Relaxed structures from a DFT study of the reaction O-HfCl3* + Me2NNH2 → O-HfCl2(NHNMe2)* + HCl (co-reactant's ligand exchange; following O-H* + HfCl4 → O-HfCl3* + HCl; the grafted Hf is bonded to one O and one OH of the surface) on α-cristobalite SiO2(101) with 4.9 single silanols per nm²

They can include metastable forms and reference structures, such as a clean host or a free molecule. Learned potentials proposed many of the starting structures, and made any amorphous part.

A slab (C2Cl3H23HfN2O64Si32), relaxed in r2SCAN+rVV10 with the first 40 atoms held:
127
Lattice="12.8567 0 0 -2.0524 12.6918 0 0 0 25" pbc="T T F"
H 7.08 2.814 6
H 3.353 5.987 6
H -0.375 9.16 6
H 8.755 12.333 6
H 1.73 0.184 6.474
H 10.859 3.357 6.474
H 7.132 6.53 6.474
H 3.405 9.703 6.474
O 5.86 1.102 7.332
O 2.133 4.275 7.332
O 11.262 7.448 7.332
O 7.535 10.621 7.332
Si 6.589 2.542 7.355
Si 2.862 5.715 7.355
Si -0.866 8.888 7.355
Si 8.264 12.061 7.355
Si 2.254 0.295 7.843
O 9.267 0.518 7.774
Si 11.383 3.467 7.843
O 5.539 3.691 7.774
Si 7.656 6.64 7.843
O 1.812 6.864 7.774
Si 3.929 9.813 7.843
O 10.941 10.037 7.774
O 0 2.816 7.898
O 9.129 5.989 7.898
O 5.402 9.162 7.898
O 1.675 12.335 7.898
Si 5.232 0.017 8.345
O 2.383 1.84 8.29
Si 1.505 3.19 8.345
O 11.512 5.013 8.29
Si 10.634 6.363 8.345
O 7.785 8.186 8.29
Si 6.907 9.536 8.345
O 4.058 11.358 8.29
O 7.806 2.577 8.414
O 4.078 5.75 8.414
O 0.351 8.923 8.414
O 9.481 12.096 8.414
Si 1.645 8.064 8.847
Si 9.104 1.717 8.86
O 10.407 2.672 8.865
Si 5.378 4.895 8.858
O 6.683 5.846 8.863
O 2.953 9.015 8.866
Si 10.784 11.237 8.855
O -0.776 12.199 8.861
O 5.209 0.658 9.828
O 1.52 3.841 9.815
O 10.637 6.996 9.829
O 6.995 10.179 9.818
O 1.4 7.479 10.33
O 8.91 1.15 10.368
O 5.185 4.365 10.374
O 10.636 10.656 10.355
O 5.531 8.465 11.142
O 0.047 2.181 11.225
Si 0.834 3.597 11.248
Si 6.317 9.878 11.239
Si 4.56 0.419 11.285
O 9.237 5.309 11.276
Si 9.991 6.747 11.283
O 1.703 11.707 11.286
O 5.261 11.07 11.538
O -0.184 4.803 11.578
O 8.961 7.941 11.635
O 3.594 1.643 11.686
Si 9.38 1.327 11.912
Si 5.646 4.572 11.917
Si 1.908 7.682 11.85
Si 11.085 10.886 11.898
O 3.389 7.054 11.997
O 10.863 0.752 12.153
O 7.115 3.96 12.154
O 2.049 9.246 12.221
O -0.313 10.272 12.217
O -1.658 12.459 12.24
O 9.439 2.88 12.337
O 5.755 6.132 12.341
Si 4.908 7.503 12.288
O 5.78 0.373 12.352
Si 12.414 1.138 12.374
O 1.995 3.625 12.366
Si 8.666 4.297 12.416
O 11.164 6.796 12.393
O 7.42 9.892 12.415
Si 1.246 10.635 12.423
Si -0.388 5.911 12.746
Si 5.025 12.187 12.67
O 8.356 0.458 12.845
Si 3.317 2.802 12.793
O 0.899 6.89 12.833
Si 8.778 9.075 12.788
O 9.998 10.132 12.819
O 4.592 3.794 12.86
O 5.054 8.398 13.648
O -0.206 1.823 13.832
O 8.868 4.996 13.873
H 4.922 10.322 13.906
O 1.651 11.252 13.864
O 4.666 11.265 14.038
H 0.694 1.77 14.186
O 2.906 2.19 14.235
H 9.776 5.034 14.204
O -0.739 5.176 14.154
H -0.361 4.304 14.313
H 8.452 7.465 14.298
O 8.652 8.405 14.253
H 4.429 8.244 14.38
H 3.612 1.802 14.777
Cl 5.55 1.04 15.435
Hf 2.821 11.395 15.418
Cl 2.963 8.978 15.728
H 6.131 9.895 15.679
H 6.288 12.419 15.665
C 6.476 12.352 16.743
C 6.308 9.949 16.761
H 7.381 9.865 16.928
H 7.551 12.279 16.91
Cl 1.238 11.708 17.128
H 8.167 0.571 17.221
H 5.814 9.103 17.241
N 4.401 11.295 17.262
N 5.863 11.191 17.371
H 4.052 10.523 17.829
H 4.169 12.128 17.803

A slab (C2Cl3H23HfN2O64Si32), relaxed in r2SCAN+rVV10 with the first 40 atoms held:
127
Lattice="12.8567 0 0 -2.0524 12.6918 0 0 0 25" pbc="T T F"
H 7.08 2.814 6
H 3.353 5.987 6
H -0.375 9.16 6
H 8.755 12.333 6
H 1.73 0.184 6.474
H 10.859 3.357 6.474
H 7.132 6.53 6.474
H 3.405 9.703 6.474
O 5.86 1.102 7.332
O 2.133 4.275 7.332
O 11.262 7.448 7.332
O 7.535 10.621 7.332
Si 6.589 2.542 7.355
Si 2.862 5.715 7.355
Si -0.866 8.888 7.355
Si 8.264 12.061 7.355
Si 2.254 0.295 7.843
O 9.267 0.518 7.774
Si 11.383 3.467 7.843
O 5.539 3.691 7.774
Si 7.656 6.64 7.843
O 1.812 6.864 7.774
Si 3.929 9.813 7.843
O 10.941 10.037 7.774
O 0 2.816 7.898
O 9.129 5.989 7.898
O 5.402 9.162 7.898
O 1.675 12.335 7.898
Si 5.232 0.017 8.345
O 2.383 1.84 8.29
Si 1.505 3.19 8.345
O 11.512 5.013 8.29
Si 10.634 6.363 8.345
O 7.785 8.186 8.29
Si 6.907 9.536 8.345
O 4.058 11.358 8.29
O 7.806 2.577 8.414
O 4.078 5.75 8.414
O 0.351 8.923 8.414
O 9.481 12.096 8.414
Si 5.378 4.888 8.848
Si 10.783 11.239 8.849
Si 9.105 1.719 8.857
O 10.406 2.676 8.863
O 6.677 5.849 8.862
Si 1.655 8.065 8.857
O 2.951 9.027 8.859
O -0.777 12.198 8.863
O 5.194 0.702 9.804
O 1.492 3.848 9.815
O 10.654 7.013 9.821
O 6.927 10.178 9.826
O 5.205 4.252 10.322
O 10.611 10.652 10.346
O 8.928 1.154 10.366
O 1.513 7.491 10.362
Si 4.516 0.534 11.256
O -0.03 2.294 11.295
Si 0.795 3.688 11.255
O 9.139 5.421 11.259
Si 9.95 6.822 11.251
O 5.372 8.647 11.284
Si 6.216 10.023 11.263
O 1.637 11.833 11.271
O -0.188 4.937 11.549
O 8.953 8.065 11.537
O 5.256 11.286 11.534
O 3.54 1.77 11.611
Si 5.644 4.574 11.847
Si 9.364 1.404 11.908
Si 1.937 7.789 11.904
Si 11.059 10.938 11.877
O 5.765 6.165 12.035
O 10.827 0.803 12.229
O 9.477 2.981 12.235
O 7.103 3.981 12.197
O 2.029 9.374 12.171
O -0.346 10.336 12.217
O -1.699 12.519 12.166
O 5.718 0.54 12.333
O 3.39 7.191 12.272
Si 12.384 1.191 12.402
O 1.951 3.727 12.379
Si 8.653 4.359 12.391
O 11.085 6.863 12.405
Si 4.963 7.519 12.382
O 7.378 10.018 12.404
Si 1.208 10.745 12.4
Si -0.417 6.033 12.724
Si 8.724 9.173 12.692
Si 4.961 12.353 12.72
Si 3.287 2.895 12.76
O 4.56 3.893 12.831
O 0.835 7.044 12.831
O 9.969 10.192 12.824
O 8.304 0.641 12.875
O 1.574 11.376 13.842
O -0.194 1.77 13.897
O 8.932 5.021 13.858
O 5.409 8.006 13.864
H 6.364 7.993 14.016
H 9.856 4.991 14.146
O -0.763 5.295 14.137
O 8.422 8.408 14.114
O 4.629 11.56 14.091
H 0.733 1.785 14.181
O 2.899 2.249 14.192
H 8.867 7.563 14.255
H -0.2 4.567 14.418
H 3.623 1.912 14.751
H 5.686 11.263 15.098
Hf 2.889 11.495 15.269
Cl 5.486 1.25 15.549
Cl 3.113 9.145 15.643
H 7.899 12.101 15.628
H 7.424 9.677 15.776
H 8.64 0.557 15.964
N 6.065 11.23 16.12
H 5.786 9.166 16.245
C 7.055 12.317 16.281
C 6.584 9.882 16.437
N 4.827 11.493 16.845
H 4.858 12.435 17.228
Cl 1.617 11.746 17.295
H 7.377 12.366 17.32
H 6.905 9.861 17.479
H 4.727 10.816 17.596

A slab (C2Cl3H23HfN2O64Si32), relaxed in r2SCAN+rVV10 with the first 40 atoms held:
127
Lattice="12.8567 0 0 -2.0524 12.6918 0 0 0 25" pbc="T T F"
H 7.08 2.814 6
H 3.353 5.987 6
H -0.375 9.16 6
H 8.755 12.333 6
H 1.73 0.184 6.474
H 10.859 3.357 6.474
H 7.132 6.53 6.474
H 3.405 9.703 6.474
O 5.86 1.102 7.332
O 2.133 4.275 7.332
O 11.262 7.448 7.332
O 7.535 10.621 7.332
Si 6.589 2.542 7.355
Si 2.862 5.715 7.355
Si -0.866 8.888 7.355
Si 8.264 12.061 7.355
Si 2.254 0.294 7.843
O 9.266 0.518 7.774
Si 11.383 3.467 7.843
O 5.539 3.691 7.774
Si 7.656 6.64 7.843
O 1.812 6.864 7.774
Si 3.929 9.813 7.843
O 10.942 10.037 7.774
O 0 2.816 7.898
O 9.129 5.989 7.898
O 5.402 9.162 7.898
O 1.675 12.335 7.898
Si 5.232 0.017 8.345
O 2.383 1.84 8.29
Si 1.505 3.19 8.345
O 11.512 5.013 8.29
Si 10.634 6.363 8.345
O 7.785 8.186 8.29
Si 6.907 9.536 8.345
O 4.058 11.358 8.29
O 7.806 2.577 8.414
O 4.078 5.75 8.414
O 0.351 8.923 8.414
O 9.48 12.096 8.414
Si 1.645 8.064 8.847
Si 9.105 1.717 8.861
O 10.407 2.672 8.866
Si 5.377 4.895 8.858
O 6.682 5.846 8.864
O 2.954 9.015 8.866
Si 10.784 11.238 8.855
O -0.776 12.199 8.861
O 5.209 0.657 9.828
O 1.522 3.844 9.813
O 10.638 6.996 9.829
O 6.995 10.179 9.818
O 1.398 7.481 10.33
O 8.911 1.151 10.37
O 5.183 4.364 10.374
O 10.636 10.658 10.355
O 5.53 8.468 11.147
O 0.056 2.177 11.219
Si 0.838 3.595 11.245
Si 6.319 9.88 11.241
Si 4.566 0.418 11.288
O 9.239 5.308 11.276
Si 9.994 6.745 11.283
O 1.713 11.704 11.295
O 5.268 11.074 11.545
O -0.184 4.797 11.577
O 8.965 7.939 11.637
O 3.597 1.639 11.69
Si 9.383 1.328 11.914
Si 5.647 4.57 11.915
Si 1.908 7.678 11.85
Si 11.088 10.886 11.898
O 3.389 7.049 11.992
O 10.869 0.754 12.149
O 7.116 3.957 12.148
O 2.051 9.24 12.23
O -0.31 10.271 12.214
O -1.654 12.459 12.245
O 9.444 2.882 12.338
O 5.757 6.131 12.339
Si 4.907 7.499 12.287
O 5.789 0.378 12.351
Si 12.419 1.139 12.37
O 1.998 3.626 12.363
Si 8.666 4.296 12.414
O 11.167 6.791 12.394
O 7.423 9.888 12.416
Si 1.249 10.631 12.428
Si -0.386 5.905 12.746
Si 5.032 12.191 12.68
O 8.364 0.46 12.848
Si 3.319 2.802 12.793
O 0.901 6.883 12.833
Si 8.783 9.074 12.788
O 10.002 10.132 12.821
O 4.594 3.793 12.861
O 5.043 8.386 13.654
O -0.199 1.831 13.826
O 8.861 4.997 13.871
H 4.913 10.324 13.901
O 1.644 11.241 13.874
O 4.654 11.263 14.036
H 0.702 1.778 14.178
O 2.904 2.195 14.236
H 9.767 5.039 14.204
O -0.733 5.168 14.154
H -0.373 4.285 14.297
H 8.429 7.475 14.3
O 8.663 8.407 14.255
H 4.407 8.23 14.375
H 3.61 1.806 14.777
Cl 5.552 1.054 15.408
Hf 2.825 11.401 15.417
H 5.895 9.752 15.749
Cl 3.013 9.002 15.788
H 7.476 10.312 16.289
C 6.429 10.223 16.57
N 5.903 11.551 16.835
N 4.497 11.437 17.154
Cl 1.274 11.734 17.155
H 6.354 9.564 17.454
H 4.235 12.321 17.587
H 7.66 12.256 17.684
H 4.354 10.714 17.872
C 6.607 12.171 17.947
H 8.268 0.483 18.114
H 6.521 11.586 18.879

A slab (C2Cl2H22HfN2O64Si32), relaxed in r2SCAN+rVV10 with the first 40 atoms held:
125
Lattice="12.8567 0 0 -2.0524 12.6918 0 0 0 25" pbc="T T F"
H 7.08 2.814 6
H 3.353 5.987 6
H -0.375 9.16 6
H 8.755 12.333 6
H 1.73 0.184 6.474
H 10.859 3.357 6.474
H 7.132 6.53 6.474
H 3.405 9.703 6.474
O 5.86 1.102 7.332
O 2.133 4.275 7.332
O 11.262 7.448 7.332
O 7.535 10.621 7.332
Si 6.589 2.542 7.355
Si 2.862 5.715 7.355
Si -0.866 8.888 7.355
Si 8.264 12.061 7.355
Si 2.254 0.295 7.843
O 9.267 0.518 7.774
Si 11.383 3.467 7.843
O 5.539 3.691 7.774
Si 7.656 6.64 7.843
O 1.812 6.864 7.774
Si 3.929 9.813 7.843
O 10.941 10.037 7.774
O 0 2.816 7.898
O 9.129 5.989 7.898
O 5.402 9.162 7.898
O 1.675 12.335 7.898
Si 5.232 0.017 8.345
O 2.383 1.84 8.29
Si 1.505 3.19 8.345
O 11.512 5.013 8.29
Si 10.634 6.363 8.345
O 7.785 8.186 8.29
Si 6.907 9.536 8.345
O 4.058 11.358 8.29
O 7.806 2.577 8.414
O 4.078 5.75 8.414
O 0.351 8.923 8.414
O 9.481 12.096 8.414
Si 1.646 8.061 8.845
Si 9.106 1.718 8.856
O 10.407 2.675 8.864
Si 5.377 4.894 8.853
O 6.681 5.846 8.863
O 2.951 9.017 8.866
Si 10.783 11.238 8.851
O -0.775 12.198 8.862
O 5.232 0.66 9.828
O 1.532 3.845 9.814
O 10.639 6.999 9.827
O 6.941 10.177 9.826
O 1.419 7.442 10.317
O 10.622 10.66 10.349
O 8.931 1.142 10.36
O 5.181 4.337 10.357
O 0.069 2.171 11.206
Si 0.849 3.59 11.245
O 5.514 8.482 11.21
Si 4.578 0.419 11.282
O 9.227 5.34 11.286
Si 9.998 6.766 11.288
Si 6.298 9.897 11.276
O 1.749 11.693 11.265
O -0.175 4.787 11.587
O 8.987 7.973 11.64
O 5.262 11.093 11.632
O 3.579 1.627 11.662
Si 1.934 7.645 11.835
Si 9.41 1.347 11.897
Si 5.671 4.542 11.889
Si -1.747 10.883 11.878
O 3.408 7.012 12.017
O 7.135 3.91 12.104
O -0.287 10.253 12.149
O 10.887 0.748 12.154
O 2.079 9.212 12.173
O -1.624 12.456 12.233
O 9.502 2.908 12.285
O 5.791 6.099 12.3
Si 4.926 7.464 12.327
O 5.77 0.421 12.383
Si 12.439 1.131 12.356
O 2.003 3.603 12.375
Si 8.673 4.291 12.398
O 11.181 6.795 12.39
O 7.447 9.918 12.41
Si 1.277 10.599 12.372
Si -0.378 5.904 12.746
Si 5.032 12.255 12.724
O 8.368 0.53 12.84
Si 3.339 2.787 12.775
O 4.617 3.769 12.843
O 0.914 6.879 12.828
Si 8.803 9.108 12.791
O 10.042 10.145 12.832
O 5.12 8.27 13.721
O -0.163 1.82 13.816
O 1.637 11.169 13.829
O 8.814 4.944 13.877
H 0.765 1.869 14.092
O 2.962 2.164 14.225
H 9.709 5.069 14.218
O -0.713 5.178 14.162
O 4.655 11.515 14.166
H -0.401 4.275 14.284
O 8.714 8.465 14.269
H 5.097 10.67 14.347
H 8.165 7.686 14.389
H 4.555 8.168 14.496
H 3.687 1.865 14.8
H -0.464 10.819 15.132
H -1.139 12.461 15.158
Hf 2.631 11.54 15.462
Cl 5.458 1.104 15.839
C -0.673 11.681 15.759
Cl 3.825 9.579 16.255
N 0.582 12.183 16.336
H 1.933 1.448 16.632
H -1.362 11.391 16.561
N 1.361 11.171 16.95
C 2.385 0.642 17.212
H 3.327 0.982 17.633
H 0.894 10.617 17.659
H 1.703 0.355 18.02

A slab (C2Cl2H22HfN2O64Si32), relaxed in r2SCAN+rVV10 with the first 40 atoms held:
125
Lattice="12.8567 0 0 -2.0524 12.6918 0 0 0 25" pbc="T T F"
H 7.08 2.814 6
H 3.353 5.987 6
H -0.375 9.16 6
H 8.755 12.333 6
H 1.73 0.184 6.474
H 10.859 3.357 6.474
H 7.132 6.53 6.474
H 3.405 9.703 6.474
O 5.86 1.102 7.332
O 2.133 4.275 7.332
O 11.262 7.448 7.332
O 7.535 10.621 7.332
Si 6.589 2.542 7.355
Si 2.862 5.715 7.355
Si -0.866 8.888 7.355
Si 8.264 12.061 7.355
Si 2.254 0.295 7.843
O 9.267 0.518 7.774
Si 11.383 3.467 7.843
O 5.539 3.691 7.774
Si 7.656 6.64 7.843
O 1.812 6.864 7.774
Si 3.929 9.813 7.843
O 10.941 10.037 7.774
O 0 2.816 7.898
O 9.129 5.989 7.898
O 5.402 9.162 7.898
O 1.675 12.335 7.898
Si 5.232 0.017 8.345
O 2.383 1.84 8.29
Si 1.505 3.19 8.345
O 11.512 5.013 8.29
Si 10.634 6.363 8.345
O 7.785 8.186 8.29
Si 6.907 9.536 8.345
O 4.058 11.358 8.29
O 7.806 2.577 8.414
O 4.078 5.75 8.414
O 0.351 8.923 8.414
O 9.481 12.096 8.414
Si 5.378 4.893 8.847
Si 1.65 8.064 8.845
Si 9.1 1.718 8.85
O 10.408 2.668 8.866
O 6.681 5.847 8.863
O 2.952 9.02 8.865
Si 10.782 11.239 8.856
O -0.775 12.197 8.861
O 5.246 0.668 9.824
O 1.54 3.807 9.834
O 10.647 6.978 9.841
O 6.953 10.187 9.818
O 8.854 1.141 10.339
O 5.175 4.32 10.339
O 1.456 7.451 10.326
O 10.623 10.677 10.362
O 5.557 8.464 11.199
O 1.76 11.702 11.24
Si 4.595 0.425 11.278
O 0.078 2.164 11.282
Si 0.894 3.561 11.287
O 9.273 5.288 11.308
Si 10.025 6.722 11.309
Si 6.32 9.89 11.265
O -0.12 4.78 11.611
O 5.265 11.063 11.625
O 3.607 1.631 11.673
O 9.012 7.922 11.682
Si 1.99 7.677 11.835
Si 9.402 1.294 11.854
Si 5.707 4.515 11.855
Si -1.739 10.873 11.896
O 10.87 0.644 11.961
O 7.162 3.844 12.025
O 3.457 7.037 12.045
O -0.265 10.258 12.131
O 5.854 6.075 12.247
O 2.119 9.243 12.171
O 9.537 2.845 12.285
Si 4.997 7.438 12.322
O -1.654 12.432 12.313
O 5.786 0.401 12.382
Si 12.373 1.09 12.363
O 2.043 3.575 12.419
Si 8.686 4.222 12.385
O 11.208 6.725 12.418
O 7.478 9.915 12.386
Si 1.293 10.622 12.36
Si 5.042 12.226 12.719
O 8.386 0.487 12.834
Si 3.394 2.774 12.812
O 4.659 3.781 12.833
Si -0.297 5.909 12.751
O 0.963 6.919 12.834
Si 8.812 9.085 12.802
O 10.086 10.073 12.844
O 5.254 8.192 13.74
O 1.646 11.211 13.81
O 12.469 1.691 13.864
O 8.737 4.839 13.882
H 12.327 2.632 14.009
O -0.493 5.137 14.179
H 9.578 5.136 14.236
O 4.666 11.472 14.153
O 3.162 2.16 14.284
O 8.643 8.479 14.291
H 5.101 10.621 14.318
H 7.807 8.043 14.482
H 4.611 8.206 14.462
H 3.95 1.954 14.812
H 0.061 5.407 14.913
H 1.092 0.125 15.115
H -0.48 11.103 15.072
Hf 2.647 11.559 15.443
C -0.609 11.974 15.71
Cl 5.653 1.044 15.893
Cl 3.71 9.476 16.147
N 0.677 12.323 16.328
H -1.346 11.747 16.49
H 2.214 1.634 16.648
N 1.354 11.228 16.922
C 2.575 0.783 17.226
H 0.829 10.697 17.607
H 3.534 1.022 17.675
H 1.85 0.543 18.012

A slab (C2Cl2H22HfN2O64Si32), relaxed in r2SCAN+rVV10 with the first 40 atoms held:
125
Lattice="12.8567 0 0 -2.0524 12.6918 0 0 0 25" pbc="T T F"
H 7.08 2.814 6
H 3.353 5.987 6
H -0.375 9.16 6
H 8.755 12.333 6
H 1.73 0.184 6.474
H 10.859 3.357 6.474
H 7.132 6.53 6.474
H 3.405 9.703 6.474
O 5.86 1.102 7.332
O 2.133 4.275 7.332
O 11.262 7.448 7.332
O 7.535 10.621 7.332
Si 6.589 2.542 7.355
Si 2.862 5.715 7.355
Si -0.866 8.888 7.355
Si 8.264 12.061 7.355
Si 2.254 0.295 7.843
O 9.267 0.518 7.774
Si 11.383 3.467 7.843
O 5.539 3.691 7.774
Si 7.656 6.64 7.843
O 1.812 6.864 7.774
Si 3.929 9.813 7.843
O 10.941 10.037 7.774
O 0 2.816 7.898
O 9.129 5.989 7.898
O 5.402 9.162 7.898
O 1.675 12.335 7.898
Si 5.232 0.017 8.345
O 2.383 1.84 8.29
Si 1.505 3.19 8.345
O 11.512 5.013 8.29
Si 10.634 6.363 8.345
O 7.785 8.186 8.29
Si 6.907 9.536 8.345
O 4.058 11.358 8.29
O 7.806 2.577 8.414
O 4.078 5.75 8.414
O 0.351 8.923 8.414
O 9.481 12.096 8.414
Si 9.099 1.718 8.849
Si 1.647 8.062 8.845
O 10.409 2.666 8.868
Si 5.38 4.895 8.851
O 6.682 5.849 8.863
O 2.951 9.017 8.866
Si 10.783 11.239 8.853
O -0.775 12.199 8.862
O 5.242 0.658 9.829
O 1.541 3.803 9.837
O 10.643 6.996 9.83
O 6.962 10.18 9.822
O 8.849 1.134 10.336
O 1.423 7.445 10.319
O 5.2 4.343 10.356
O 10.627 10.676 10.359
O 5.537 8.466 11.185
Si 4.589 0.416 11.283
O 0.084 2.163 11.284
Si 0.892 3.568 11.291
O 9.292 5.291 11.291
Si 10.024 6.737 11.297
Si 6.316 9.882 11.264
O 1.749 11.695 11.257
O -0.118 4.782 11.614
O 5.267 11.066 11.61
O 3.606 1.631 11.667
O 8.99 7.921 11.668
Si 1.953 7.654 11.831
Si 9.377 1.294 11.854
Si 5.705 4.546 11.883
Si -1.748 10.876 11.894
O 10.846 0.638 11.984
O 3.427 7.015 12
O 7.171 3.91 12.091
O 2.093 9.222 12.166
O -0.279 10.266 12.157
Si 12.354 1.095 12.341
O 9.516 2.842 12.28
O 5.82 6.104 12.301
Si 4.946 7.461 12.311
O -1.667 12.441 12.306
O 5.779 0.392 12.388
O 2.038 3.569 12.427
Si 8.716 4.247 12.396
O 11.213 6.781 12.392
O 7.458 9.892 12.403
Si 1.287 10.607 12.372
Si 5.032 12.209 12.72
O 8.37 0.484 12.841
Si 3.395 2.772 12.809
O 4.657 3.78 12.835
Si -0.338 5.907 12.76
O 0.944 6.893 12.838
Si 8.807 9.075 12.8
O 10.054 10.1 12.833
O 5.124 8.29 13.698
O 12.429 1.838 13.796
O 1.659 11.18 13.825
O 8.869 4.881 13.881
O 4.669 11.426 14.14
H 9.765 5.041 14.202
O -0.67 5.192 14.183
H 5.045 10.534 14.232
O 3.168 2.142 14.277
H -0.258 4.336 14.34
O 8.709 8.464 14.291
H 8.11 7.727 14.437
H 11.933 1.443 14.516
H 4.561 8.165 14.473
H 3.96 1.937 14.799
H 1.162 0.117 15.034
H -0.461 11.086 15.074
Hf 2.663 11.536 15.457
C -0.589 11.981 15.676
Cl 5.677 1.023 15.878
Cl 3.728 9.498 16.232
N 0.685 12.328 16.317
H -1.357 11.798 16.438
H 2.222 1.643 16.611
N 1.35 11.236 16.926
C 2.577 0.798 17.199
H 3.535 1.042 17.649
H 0.824 10.722 17.623
H 1.85 0.567 17.987

A slab (C2Cl2H22HfN2O64Si32), relaxed in r2SCAN+rVV10 with the first 40 atoms held:
125
Lattice="12.8567 0 0 -2.0524 12.6918 0 0 0 25" pbc="T T F"
H 7.08 2.814 6
H 3.353 5.987 6
H -0.375 9.16 6
H 8.755 12.333 6
H 1.73 0.184 6.474
H 10.859 3.357 6.474
H 7.132 6.53 6.474
H 3.405 9.703 6.474
O 5.86 1.102 7.332
O 2.133 4.275 7.332
O 11.262 7.448 7.332
O 7.535 10.621 7.332
Si 6.589 2.542 7.355
Si 2.862 5.715 7.355
Si -0.866 8.888 7.355
Si 8.264 12.061 7.355
Si 2.254 0.294 7.843
O 9.266 0.518 7.774
Si 11.383 3.467 7.843
O 5.539 3.691 7.774
Si 7.656 6.64 7.843
O 1.812 6.864 7.774
Si 3.929 9.813 7.843
O 10.942 10.037 7.774
O 0 2.816 7.898
O 9.129 5.989 7.898
O 5.402 9.162 7.898
O 1.675 12.335 7.898
Si 5.232 0.017 8.345
O 2.383 1.84 8.29
Si 1.505 3.19 8.345
O 11.512 5.013 8.29
Si 10.634 6.363 8.345
O 7.785 8.186 8.29
Si 6.907 9.536 8.345
O 4.058 11.358 8.29
O 7.806 2.577 8.414
O 4.078 5.75 8.414
O 0.351 8.923 8.414
O 9.48 12.096 8.414
Si 1.648 8.061 8.846
Si 9.107 1.718 8.855
O 10.407 2.675 8.865
Si 5.376 4.892 8.852
O 6.68 5.846 8.864
O 2.95 9.02 8.865
Si 10.783 11.238 8.851
O -0.776 12.198 8.862
O 5.236 0.669 9.825
O 1.529 3.847 9.815
O 10.631 6.999 9.829
O 6.933 10.185 9.823
O 5.175 4.32 10.348
O 1.443 7.442 10.322
O 10.621 10.656 10.349
O 8.936 1.137 10.357
O 0.067 2.188 11.221
O 5.519 8.498 11.229
Si 4.578 0.435 11.276
Si 0.851 3.605 11.251
O 9.224 5.361 11.316
Si 9.998 6.784 11.298
Si 6.295 9.917 11.276
O 1.75 11.709 11.256
O -0.165 4.809 11.593
O 8.994 8 11.648
O 5.256 11.111 11.633
O 3.578 1.642 11.656
Si 1.954 7.659 11.84
Si 9.421 1.354 11.891
Si 5.681 4.529 11.874
Si -1.738 10.885 11.873
O 7.141 3.885 12.077
O 3.426 7.031 12.056
O -0.276 10.256 12.139
O 10.893 0.747 12.154
O 2.098 9.23 12.162
O -1.614 12.46 12.216
O 9.521 2.916 12.263
O 5.815 6.092 12.254
Si 4.958 7.455 12.339
O 5.766 0.44 12.382
Si 12.444 1.132 12.36
O 2.008 3.619 12.377
Si 8.67 4.286 12.402
O 11.19 6.818 12.39
O 7.452 9.957 12.4
Si 1.285 10.611 12.361
Si -0.369 5.929 12.75
Si 5.033 12.279 12.721
O 8.371 0.548 12.838
Si 3.343 2.799 12.773
O 4.625 3.776 12.842
O 0.923 6.904 12.831
Si 8.8 9.138 12.795
O 10.061 10.148 12.841
O -0.156 1.798 13.829
O 5.216 8.195 13.76
O 1.644 11.181 13.818
O 8.769 4.895 13.898
H 0.773 1.855 14.1
O 2.967 2.171 14.222
H 9.642 5.111 14.243
O -0.699 5.216 14.172
O 4.653 11.559 14.173
H -0.369 4.322 14.313
O 8.667 8.514 14.278
H 5.148 10.761 14.414
H 7.879 7.997 14.466
H 4.593 8.192 14.496
H 3.691 1.88 14.803
H -0.455 10.785 15.09
H -1.158 12.415 15.165
Hf 2.624 11.541 15.459
C -0.679 11.624 15.743
Cl 5.419 1.104 15.889
Cl 3.862 9.591 16.227
N 0.565 12.131 16.336
H -1.365 11.298 16.534
H 1.911 1.389 16.654
N 1.355 11.117 16.934
C 2.349 0.572 17.229
H 0.891 10.541 17.626
H 3.282 0.903 17.675
H 1.65 0.271 18.017
